Relaxed crystal structures

NdMgNi4H7 (F-43m), relaxed in r2SCAN:
{"group": "F-43m", "cell": {"a": 7.62}, "sites": [["Nd", "4a", 0, 0, 0], ["Mg", "4c", 0.25, 0.25, 0.25], ["Ni", "16e", 0.6229, 0.6229, 0.6229], ["H", "4b", 0.5, 0.5, 0.5], ["H", "24g", 0.5104, 0.25, 0.25]]}

MnNiRhIn (F-43m), relaxed in r2SCAN:
{"group": "F-43m", "cell": {"a": 6.164}, "sites": [["Mn", "4a", 0, 0, 0], ["Ni", "4c", 0.25, 0.25, 0.25], ["Rh", "4d", 0.75, 0.75, 0.75], ["In", "4b", 0.5, 0.5, 0.5]]}
